Relaxed surfaces of TiC4Zr2N2Hf3 (Pmma)

Miller indices refer to the conventional cell with roughly a = 4.5 Å, b = 4.5 Å, c = 13.7 Å. A slab's termination, or an adsorbate's site, needn't be the most stable one. Unless it was free, the lattice is the bulk crystal's, which may come from another functional.

A (001) slab (8 C, 6 Hf, 4 N, 2 Ti and 4 Zr atoms), relaxed in r2SCAN:
24
Lattice="4.578 0 0 0 4.578 0 0 0 26.4925" pbc="T T F"
N 0 1.144 7.536
N 2.289 3.433 7.528
Zr 2.289 1.144 7.632
Zr 0 3.433 7.643
C 2.289 1.144 9.773
C 0 3.433 9.787
Hf 0 1.144 9.927
Hf 2.289 3.433 9.912
C 2.289 3.433 12.111
C 0 1.144 12.16
Hf 2.289 1.144 12.154
Ti 0 3.433 12.177
Ti 0 1.144 14.316
C 0 3.433 14.333
Hf 2.289 3.433 14.338
C 2.289 1.144 14.381
Hf 2.289 1.144 16.58
Hf 0 3.433 16.566
C 0 1.144 16.705
C 2.289 3.433 16.72
Zr 0 1.144 18.849
Zr 2.289 3.433 18.861
N 2.289 1.144 18.964
N 0 3.433 18.956

A (001) slab with CO added as an adsorbate (17 C, 12 Hf, 8 N, 1 O, 4 Ti and 8 Zr atoms), relaxed in r2SCAN with the first 24 atoms held:
50
Lattice="4.578 4.578 0 -4.578 4.578 0 0 0 26.4925" pbc="T T F"
N 0 1.144 6.286
N -2.289 3.433 6.278
N 2.289 3.433 6.278
N 0 5.722 6.286
Zr 0 3.433 6.393
Zr -2.289 5.722 6.382
Zr 2.289 5.722 6.382
Zr 0 8.011 6.393
C 0 3.433 8.537
C -2.289 5.722 8.523
C 2.289 5.722 8.523
C 0 8.011 8.537
Hf 0 1.144 8.677
Hf -2.289 3.433 8.662
Hf 2.289 3.433 8.662
Hf 0 5.722 8.677
C 0 1.144 10.91
C -2.289 3.433 10.861
Ti 0 3.433 10.927
C 2.289 3.433 10.861
Hf -2.289 5.722 10.904
C 0 5.722 10.91
Hf 2.289 5.722 10.904
Ti 0 8.011 10.927
Ti 0 1.144 13.087
Hf -2.289 3.433 13.087
C 0 3.439 13.077
Hf 2.289 3.433 13.087
C -2.281 5.722 13.128
Ti 0 5.722 13.074
C 2.282 5.722 13.128
C 0 8.005 13.077
Hf 0.001 3.42 15.324
Hf -2.302 5.722 15.337
Hf 2.303 5.722 15.337
Hf 0.001 8.023 15.324
C 0.001 1.144 15.408
C 0.001 5.722 15.437
C -2.288 3.433 15.471
C 2.29 3.433 15.471
Zr -2.288 3.432 17.613
Zr 2.29 3.432 17.613
Zr 0.001 5.721 17.576
Zr 0.001 1.143 17.66
N 0.001 3.449 17.686
N -2.269 5.721 17.695
N 2.271 5.721 17.695
N 0.001 7.993 17.685
C 0.007 1.12 20.093
O 0.012 1.099 21.233

A (001) slab with CO added as an adsorbate (17 C, 12 Hf, 8 N, 1 O, 4 Ti and 8 Zr atoms), relaxed in r2SCAN with the first 24 atoms held:
50
Lattice="4.578 4.578 0 -4.578 4.578 0 0 0 26.4925" pbc="T T F"
N 0 1.144 6.286
N -2.289 3.433 6.278
N 2.289 3.433 6.278
N 0 5.722 6.286
Zr 0 3.433 6.393
Zr -2.289 5.722 6.382
Zr 2.289 5.722 6.382
Zr 0 8.011 6.393
C 0 3.433 8.537
C -2.289 5.722 8.523
C 2.289 5.722 8.523
C 0 8.011 8.537
Hf 0 1.144 8.677
Hf -2.289 3.433 8.662
Hf 2.289 3.433 8.662
Hf 0 5.722 8.677
C 0 1.144 10.91
C -2.289 3.433 10.861
Ti 0 3.433 10.927
C 2.289 3.433 10.861
Hf -2.289 5.722 10.904
C 0 5.722 10.91
Hf 2.289 5.722 10.904
Ti 0 8.011 10.927
Ti 0.001 1.151 13.073
Hf -2.288 3.433 13.093
C -0.001 3.433 13.061
Hf 2.288 3.433 13.092
C -2.288 5.724 13.134
Ti 0.001 5.716 13.073
C 2.29 5.721 13.134
C 0 8.011 13.087
Hf -0.002 3.433 15.324
Hf -0.001 8.011 15.31
Hf -2.286 5.719 15.358
Hf 2.292 5.726 15.358
C -0.001 1.135 15.458
C -2.294 3.433 15.485
C 2.299 3.433 15.482
C -0.001 5.732 15.458
N 0.049 3.433 17.456
Zr -0.006 1.131 17.631
Zr -0.006 5.736 17.631
Zr -2.286 3.433 17.737
Zr 2.323 3.433 17.708
N -2.299 5.734 17.682
N 2.279 5.711 17.682
N 0.017 8.011 17.752
C -0.256 3.433 18.841
O 0.864 3.433 19.537
